Relaxed structures: F-43m NbFeSb(100) on F-43m GaAs(100)

2 cells of NbFeSb(100) on 2 of GaAs(100), with [001] along [001]; the film is strained by −4.4% and −4.4% in the plane and +2.8% along its normal. The learned potential PET-MAD placed the film on the substrate, for up to three pairs of terminations. DFT then relaxed up to 6 Å on each side of the interface, with the rest of the substrate held and the rest of the film rigid, and the same atoms of each slab alone.

The interface (16 As, 16 Fe, 16 Ga, 16 Nb and 16 Sb atoms), relaxed in r2SCAN+rVV10:
80
Lattice="3.9949 3.9949 0 -3.9949 3.9949 0 0 0 60.48" pbc="T T F"
Ga -3.994 3.994 7.505
As -0.006 2.286 7.6
As -0.003 5.702 7.599
Ga 1.994 1.995 9.107
Ga 1.993 5.991 9.106
As -2 3.992 10.555
As 1.999 3.991 10.553
Ga 0 0 11.962
Ga 0 3.995 11.962
As 0 1.998 13.375
As 0 5.992 13.375
Ga -1.998 1.998 14.787
Ga 1.998 1.998 14.787
As -1.998 3.995 16.199
As 1.997 3.995 16.199
Ga 0 0 17.612
Ga 0 3.995 17.612
As 0 1.998 19.024
As 0 5.992 19.024
Ga -1.998 1.998 20.437
Ga 1.998 1.998 20.437
As -1.998 3.995 21.849
As 1.997 3.995 21.849
Ga 0 0 23.265
Ga 0 3.995 23.252
As -0.001 2.007 24.674
As -0.001 5.984 24.674
Ga -1.999 1.999 26.09
Ga 1.996 1.998 26.09
As -2.251 3.996 27.516
As 2.245 3.996 27.516
Ga -0.003 3.997 28.437
Fe 3.992 3.997 29.06
Sb -0.003 1.975 30.443
Nb -1.955 3.997 30.389
Nb 1.948 3.997 30.389
Sb -0.003 6.02 30.443
Fe 1.994 1.998 31.961
Fe 1.994 5.993 31.96
Nb -0.004 2.008 33.482
Sb -2.005 3.995 33.471
Sb 1.997 3.995 33.471
Nb -0.004 5.983 33.482
Fe -0.004 3.995 34.995
Fe 3.991 3.995 34.995
Sb -0.004 1.997 36.514
Nb -2 3.996 36.515
Nb 1.995 3.996 36.515
Sb -0.004 5.992 36.514
Fe 1.994 1.998 38.033
Fe 1.994 5.993 38.033
Nb -0.003 1.998 39.554
Sb -2.002 3.995 39.552
Sb 1.993 3.995 39.552
Nb -0.003 5.993 39.554
Fe -0.004 3.995 41.071
Fe 3.991 3.995 41.071
Sb -0.004 1.997 42.59
Nb -2 3.996 42.592
Nb 1.995 3.996 42.592
Sb -0.004 5.992 42.59
Fe 1.994 1.998 44.109
Fe 1.994 5.993 44.109
Nb -0.003 1.998 45.63
Sb -2.002 3.995 45.628
Sb 1.993 3.995 45.628
Nb -0.003 5.993 45.63
Fe -0.004 3.995 47.148
Fe 3.991 3.995 47.148
Sb 0.003 1.998 48.616
Sb 0.003 5.992 48.617
Nb -1.996 3.996 48.718
Nb 2.003 3.996 48.718
Fe -1.994 1.998 50.161
Fe -1.994 5.994 50.161
Nb 0.005 2.212 51.532
Nb 0.004 5.777 51.534
Sb -2.259 3.996 51.936
Sb 2.266 3.995 51.934
Fe 0.005 3.998 52.989

The strained slab of F-43m NbFeSb(100) alone (16 Fe, 16 Nb and 16 Sb atoms), relaxed in r2SCAN+rVV10:
48
Lattice="3.9949 3.9949 0 -3.9949 3.9949 0 0 0 38.4" pbc="T T F"
Fe 3.988 3.99 7.215
Sb -0.007 2.32 8.289
Sb -0.007 5.659 8.289
Nb -2.329 3.99 8.747
Nb 2.315 3.99 8.747
Fe 1.99 1.992 10.082
Fe 1.99 5.987 10.082
Nb -0.007 1.981 11.529
Nb -0.007 5.998 11.529
Sb -1.99 3.989 11.658
Sb 1.976 3.99 11.658
Fe -0.007 3.99 13.123
Fe 3.988 3.99 13.123
Sb -0.007 1.992 14.642
Nb -2.003 3.99 14.644
Nb 1.992 3.99 14.644
Sb -0.007 5.987 14.642
Fe 1.99 1.992 16.162
Fe 1.99 5.987 16.162
Nb -0.006 1.992 17.682
Sb -2.005 3.989 17.68
Sb 1.99 3.989 17.68
Nb -0.006 5.987 17.682
Fe -0.007 3.99 19.2
Fe 3.988 3.99 19.2
Sb -0.007 1.992 20.719
Nb -2.003 3.99 20.72
Nb 1.992 3.99 20.72
Sb -0.007 5.987 20.719
Fe 1.99 1.992 22.238
Fe 1.99 5.987 22.238
Nb -0.006 1.992 23.759
Sb -2.005 3.989 23.757
Sb 1.99 3.989 23.757
Nb -0.006 5.987 23.759
Fe -0.007 3.99 25.276
Fe 3.988 3.99 25.276
Sb -0.001 1.992 26.744
Sb -0.001 5.986 26.745
Nb -1.999 3.99 26.847
Nb 2 3.99 26.846
Fe -1.998 5.988 28.29
Fe 1.998 5.987 28.29
Nb 0.002 2.206 29.66
Nb 0.001 5.771 29.663
Sb -2.263 3.99 30.065
Sb 2.263 3.99 30.062
Fe 0.001 3.992 31.118

The interface (16 As, 16 Fe, 16 Ga, 16 Nb and 16 Sb atoms), relaxed in r2SCAN+rVV10:
80
Lattice="3.9949 3.9949 0 -3.9949 3.9949 0 0 0 60.48" pbc="T T F"
As 0.002 5.972 6.637
Ga -1.498 5.989 8.423
Ga 1.494 5.989 8.429
As -1.999 3.994 9.749
As 1.998 3.991 9.75
Ga 0 0.022 11.182
Ga -0.001 3.974 11.181
As 0 1.998 12.597
As 0 5.992 12.597
Ga -1.998 1.998 14.009
Ga 1.998 1.998 14.009
As -1.998 3.995 15.422
As 1.997 3.995 15.422
Ga 0 0 16.834
Ga 0 3.995 16.834
As 0 1.998 18.247
As 0 5.992 18.247
Ga -1.998 1.998 19.659
Ga 1.998 1.998 19.659
As -1.998 3.995 21.072
As 1.997 3.995 21.072
Ga 0 0 22.484
Ga 0 3.995 22.484
As 0.041 2.009 23.865
As -0.036 5.991 23.913
Ga -1.961 2.08 25.222
Ga 1.957 2.028 25.401
As 2.062 4.144 26.683
As -2.016 3.949 26.793
Ga 0.07 4.297 28.16
Ga -0.09 7.32 28.203
As 0.937 2.066 28.986
Fe -0.926 5.796 29.833
Sb -1.118 3.837 31.342
Sb 2.854 3.71 31.378
Nb 1.003 5.795 31.381
Nb 0.722 1.744 31.461
Fe -3.139 3.722 32.931
Fe 0.854 3.74 32.927
Nb -1.135 3.738 34.433
Nb 2.859 3.744 34.442
Sb 0.863 5.734 34.447
Sb 0.865 1.742 34.467
Fe -1.134 1.749 35.97
Fe -1.134 5.744 35.97
Nb 0.865 1.749 37.49
Sb -1.134 3.746 37.489
Sb 2.861 3.746 37.489
Nb 0.865 5.744 37.49
Fe -3.131 3.746 39.008
Fe 0.864 3.746 39.008
Sb 0.864 1.748 40.527
Nb -1.132 3.747 40.529
Nb 2.863 3.747 40.529
Sb 0.864 5.743 40.527
Fe -1.134 1.749 42.046
Fe -1.134 5.744 42.046
Nb 0.865 1.749 43.567
Sb -1.134 3.746 43.565
Sb 2.861 3.746 43.565
Nb 0.865 5.744 43.567
Fe -3.131 3.746 45.085
Fe 0.864 3.746 45.085
Sb 0.864 1.748 46.603
Nb -1.132 3.747 46.605
Nb 2.863 3.747 46.605
Sb 0.864 5.743 46.603
Fe -1.134 1.749 48.123
Fe -1.134 5.744 48.123
Sb -1.127 3.745 49.592
Sb 2.868 3.746 49.591
Nb 0.873 1.749 49.693
Nb 0.869 5.744 49.693
Fe -3.124 3.747 51.136
Fe 0.871 3.747 51.137
Nb -1.125 3.53 52.509
Nb 2.87 3.96 52.507
Sb 1.136 1.749 52.909
Sb 0.606 5.745 52.911
Fe -1.125 1.751 53.964
